Relaxed structures: Pa-3 PdAs2(100) on Fm-3m Cu(111)

3 cells of PdAs2(100) on 20 of Cu(111), with [011] along [1-21]; the film is strained by +2.9% and −1.0% in the plane and −0.3% along its normal. The learned potential PET-MAD placed the film on the substrate, for up to three pairs of terminations. DFT then relaxed up to 6 Å on each side of the interface, with the rest of the substrate held and the rest of the film rigid, and the same atoms of each slab alone.

The interface (48 As, 120 Cu and 24 Pd atoms), relaxed in r2SCAN+rVV10:
192
Lattice="0 8.7432 0 -12.6197 -4.3716 0 0 0 35.84" pbc="T T F"
Cu -11.357 -3.648 6.798
Cu -10.095 -1.462 6.798
Cu -7.571 -1.462 6.798
Cu -5.047 -1.462 6.798
Cu -11.357 0.724 6.798
Cu -8.833 0.724 6.798
Cu -6.309 0.724 6.798
Cu -3.785 0.724 6.798
Cu -1.261 0.724 6.798
Cu -10.095 2.909 6.798
Cu -7.571 2.909 6.798
Cu -5.047 2.909 6.798
Cu -2.523 2.909 6.798
Cu 0.001 2.909 6.798
Cu -8.833 5.095 6.798
Cu -6.309 5.095 6.798
Cu -3.785 5.095 6.798
Cu -1.261 5.095 6.798
Cu -2.523 7.281 6.798
Cu 0.001 7.281 6.798
Cu -10.096 -2.92 8.825
Cu -11.358 -0.734 8.825
Cu -8.834 -0.734 8.825
Cu -6.31 -0.734 8.825
Cu -3.786 -0.734 8.825
Cu -10.096 1.452 8.825
Cu -7.572 1.452 8.825
Cu -5.048 1.452 8.825
Cu -2.524 1.452 8.825
Cu 0 1.452 8.825
Cu -11.358 3.638 8.825
Cu -8.834 3.638 8.825
Cu -6.31 3.638 8.825
Cu -3.786 3.638 8.825
Cu -1.262 3.638 8.825
Cu -7.572 5.824 8.825
Cu -5.048 5.823 8.825
Cu -2.524 5.824 8.825
Cu 0 5.823 8.825
Cu -1.262 8.009 8.825
Cu -12.615 -4.369 10.858
Cu -11.353 -2.184 10.858
Cu -8.829 -2.184 10.858
Cu -6.305 -2.184 10.858
Cu -12.615 0.002 10.858
Cu -10.091 0.002 10.858
Cu -7.567 0.002 10.858
Cu -5.043 0.002 10.858
Cu -2.519 0.002 10.858
Cu -11.353 2.188 10.858
Cu -8.829 2.188 10.858
Cu -6.305 2.188 10.858
Cu -3.781 2.188 10.858
Cu -1.257 2.188 10.858
Cu -10.091 4.374 10.858
Cu -7.567 4.374 10.858
Cu -5.043 4.374 10.858
Cu -2.519 4.374 10.858
Cu -3.781 6.559 10.858
Cu -1.257 6.559 10.858
Cu -11.352 -3.65 12.904
Cu -10.092 -1.463 12.897
Cu -7.57 -1.456 12.916
Cu -5.055 -1.448 12.904
Cu -11.358 0.743 12.898
Cu -8.842 0.722 12.905
Cu -6.314 0.732 12.911
Cu -3.783 0.728 12.888
Cu -1.274 0.725 12.884
Cu -12.61 2.922 12.915
Cu -10.094 2.928 12.933
Cu -7.585 2.912 12.901
Cu -5.041 2.922 12.901
Cu -2.521 2.925 12.915
Cu -0.01 2.921 12.889
Cu -8.821 5.096 12.92
Cu -6.316 5.11 12.9
Cu -3.781 5.096 12.908
Cu -1.254 5.112 12.928
Cu -2.528 7.277 12.901
Cu -10.072 -2.925 14.937
Cu -11.365 -0.71 14.895
Cu -3.793 -0.717 14.937
Cu -7.602 1.446 14.939
Cu -0.032 1.438 14.885
Cu -5.011 1.456 14.918
Cu -2.529 1.472 14.935
Cu -6.321 3.657 14.907
Cu -5.053 5.836 14.922
Cu -1.266 8.009 14.926
Cu -8.819 -0.742 14.962
Cu -6.31 -0.705 14.988
Cu -12.588 1.473 14.988
Cu -10.092 1.484 14.957
Cu -11.348 3.659 15.026
Cu -8.825 3.665 15.02
Cu -3.763 3.652 14.989
Cu -1.253 3.674 14.981
Cu -7.571 5.835 14.996
Cu -2.524 5.83 14.974
Cu -11.418 -2.199 16.795
Cu -6.271 2.16 16.82
Cu -10.104 -0.021 16.893
Cu -2.554 0.022 16.937
Cu -1.29 2.242 16.949
Cu -5.043 4.336 16.935
Cu -3.826 6.587 16.945
Cu -6.331 -2.15 17.01
Cu -8.821 2.226 17.028
Cu -1.22 6.555 16.97
Cu -0.013 8.714 17.025
Cu -8.859 -2.178 17.059
Cu -12.617 -0.009 17.062
Cu -7.577 -0.009 17.098
Cu -5.046 0.004 17.056
Cu -11.352 2.183 17.133
Cu -3.788 2.199 17.058
Cu -7.587 4.392 17.101
Cu -2.524 4.393 17.134
Cu -10.105 4.391 17.153
As -1.486 0.954 18.934
As -2.543 6.371 18.937
As -10.885 -2.352 18.984
As -9.919 1.018 18.977
As -6.819 2.035 19.002
As -5.741 5.346 18.963
Pd -4.683 -1.22 19.495
Pd -4.672 3.143 19.501
Pd -0.449 3.143 19.492
Pd -0.437 7.51 19.51
Pd -8.847 -1.179 19.567
Pd -8.902 3.2 19.563
As -12.033 0.951 20.142
As -3.607 0.958 20.113
As -2.563 4.262 20.145
As -6.757 -0.069 20.186
As -10.997 4.301 20.195
As -7.824 5.358 20.17
As -0.496 2.115 21.827
As -5.704 3.133 21.838
As -4.7 6.483 21.827
As -1.503 7.502 21.832
As -9.919 -1.229 21.871
As -8.912 2.119 21.86
Pd -11.008 -3.438 22.518
Pd -6.788 0.932 22.513
Pd -2.607 0.946 22.497
Pd -11.029 0.951 22.515
Pd -6.811 5.322 22.514
Pd -2.589 5.297 22.495
As -7.902 -1.238 23.18
As -4.684 -0.245 23.171
As -12.125 3.134 23.172
As -3.7 3.129 23.165
As -8.897 4.139 23.186
As -0.488 4.127 23.172
As -10.998 -2.397 24.804
As -9.985 0.96 24.813
As -1.572 0.96 24.813
As -6.792 1.974 24.804
As -5.779 5.332 24.813
As -2.585 6.346 24.804
Pd -8.914 -1.217 25.48
Pd -4.682 -1.237 25.478
Pd -8.888 3.134 25.478
Pd -0.475 3.134 25.478
Pd -4.707 3.154 25.48
Pd -0.5 7.526 25.48
As -6.792 -0.061 26.138
As -12.013 0.969 26.13
As -3.6 0.969 26.13
As -10.998 4.311 26.138
As -2.585 4.311 26.138
As -7.806 5.341 26.13
As -9.821 -1.159 27.921
As -8.82 2.223 27.896
As -0.407 2.223 27.896
As -5.615 3.213 27.921
As -4.613 6.595 27.896
As -1.408 7.584 27.921
Pd -10.901 -3.388 28.36
Pd -6.695 0.984 28.36
Pd -10.963 1.061 28.354
Pd -2.55 1.061 28.354
Pd -6.756 5.432 28.354
Pd -2.488 5.355 28.36
As -7.69 -1.146 29.068
As -4.593 -0.033 29.085
As -11.897 3.225 29.068
As -3.483 3.225 29.068
As -8.8 4.339 29.085
As -0.387 4.339 29.085

The strained slab of Pa-3 PdAs2(100) alone (48 As and 24 Pd atoms), relaxed in r2SCAN+rVV10:
72
Lattice="0 8.7432 0 -12.6197 -4.3716 0 0 0 24" pbc="T T F"
As -10.758 -2.094 6.974
As -9.631 1.129 6.996
As -1.218 1.129 6.996
As -6.552 2.278 6.974
As -5.425 5.5 6.996
As -2.345 6.649 6.974
Pd -8.704 -1.058 7.714
Pd -4.479 -1.093 7.698
Pd -8.686 3.279 7.699
Pd -4.497 3.314 7.714
Pd -0.273 3.279 7.699
Pd -0.291 7.685 7.714
As -6.6 0.127 8.131
As -11.802 1.095 8.11
As -3.389 1.095 8.11
As -10.806 4.499 8.131
As -2.393 4.499 8.131
As -7.595 5.467 8.11
As -9.937 -1.268 9.836
As -8.929 2.062 9.825
As -0.516 2.062 9.825
As -5.73 3.104 9.836
As -4.722 6.434 9.825
As -1.523 7.475 9.836
Pd -10.99 -3.465 10.514
Pd -11.029 0.943 10.512
Pd -6.784 0.906 10.514
Pd -2.616 0.943 10.512
Pd -6.823 5.314 10.512
Pd -2.577 5.278 10.514
As -7.913 -1.264 11.166
As -4.695 -0.275 11.165
As -12.12 3.107 11.166
As -3.707 3.107 11.166
As -8.901 4.097 11.165
As -0.488 4.097 11.165
As -11.001 -2.431 12.813
As -9.988 0.926 12.822
As -1.575 0.926 12.822
As -6.795 1.94 12.813
As -5.782 5.298 12.822
As -2.588 6.312 12.813
Pd -8.916 -1.251 13.489
Pd -4.685 -1.271 13.487
Pd -8.891 3.1 13.487
Pd -4.71 3.12 13.489
Pd -0.478 3.1 13.487
Pd -0.503 7.492 13.489
As -6.795 -0.095 14.147
As -12.016 0.935 14.139
As -3.603 0.935 14.139
As -11.001 4.277 14.147
As -2.588 4.277 14.147
As -7.809 5.307 14.139
As -9.824 -1.193 15.93
As -8.823 2.189 15.905
As -0.41 2.189 15.905
As -5.618 3.179 15.93
As -4.616 6.561 15.905
As -1.411 7.55 15.93
Pd -10.904 -3.422 16.37
Pd -6.698 0.95 16.37
Pd -10.966 1.027 16.363
Pd -2.553 1.027 16.363
Pd -2.491 5.321 16.37
Pd -6.759 5.398 16.363
As -7.693 -1.18 17.077
As -4.596 -0.067 17.094
As -11.899 3.191 17.077
As -3.486 3.192 17.077
As -8.803 4.305 17.094
As -0.389 4.305 17.094
